Relaxed surfaces of Pr6ZnN4 (Cmcm)

Miller indices refer to the conventional cell with roughly a = 3.7 Å, b = 12.6 Å, c = 19.7 Å. A slab's termination, or an adsorbate's site, needn't be the most stable one. Unless it was free, the lattice is the bulk crystal's, which may come from another functional.

A (012) slab (24 N, 36 Pr and 6 Zn atoms, net moment 3 μB), relaxed in r2SCAN with the first 26 atoms held:
66
Lattice="3.7194 0 0 0 31.8105 0 0 0 28.6841" pbc="T T F"
N 1.86 26.492 12.145
Pr 0 16.788 12.333
Pr 1.86 7.509 12.474
N 0 29.615 12.662
N 0 9.072 12.974
Zn 0 5.047 13.083
Pr 1.86 24.156 13.066
N 1.86 0.975 13.155
Pr 0 21.037 13.15
Pr 1.86 10.935 13.383
Pr 0 27.368 13.804
N 0 12.747 13.868
Pr 1.86 14.578 14.342
Pr 1.86 30.483 14.342
N 0 16.409 14.816
Pr 0 1.788 14.881
Pr 1.86 18.22 15.301
Pr 0 8.119 15.534
N 1.86 28.181 15.529
Pr 1.86 5 15.619
Zn 0 24.109 15.601
N 0 20.084 15.71
N 0 31.352 16.022
Pr 1.86 21.647 16.211
Pr 0 12.368 16.351
N 1.86 2.663 16.539
Pr 1.86 26.79 7.87
Pr 0 29.97 7.88
Pr 0 2.803 8.56
N 1.86 24.868 9.103
N 0 27.825 9.122
Zn 1.86 0.193 9.153
N 1.86 4.238 9.208
Pr 0 6.165 9.557
Pr 1.86 22.653 10.006
N 1.86 7.792 10.13
Pr 0 9.773 10.542
Pr 0 25.653 10.538
Pr 1.86 28.757 11.024
N 1.86 11.482 11.083
Zn 1.86 19.503 11.415
Pr 0 13.309 11.481
N 0 23.25 11.469
Pr 1.86 3.255 11.645
Pr 0 0.149 11.701
N 1.86 15.216 11.948
N 1.86 13.94 16.736
Pr 1.86 25.901 17.04
Pr 0 29.007 16.983
N 0 5.906 17.215
Pr 0 15.846 17.203
Zn 1.86 9.652 17.269
N 1.86 17.674 17.601
Pr 1.86 0.399 17.66
Pr 0 3.503 18.146
Pr 0 19.383 18.142
N 1.86 21.364 18.554
Pr 1.86 6.503 18.678
Pr 0 22.991 19.127
N 1.86 24.918 19.477
Zn 1.86 28.963 19.531
N 0 1.331 19.562
N 1.86 4.288 19.581
Pr 0 26.353 20.124
Pr 1.86 2.366 20.815
Pr 0 30.997 20.804
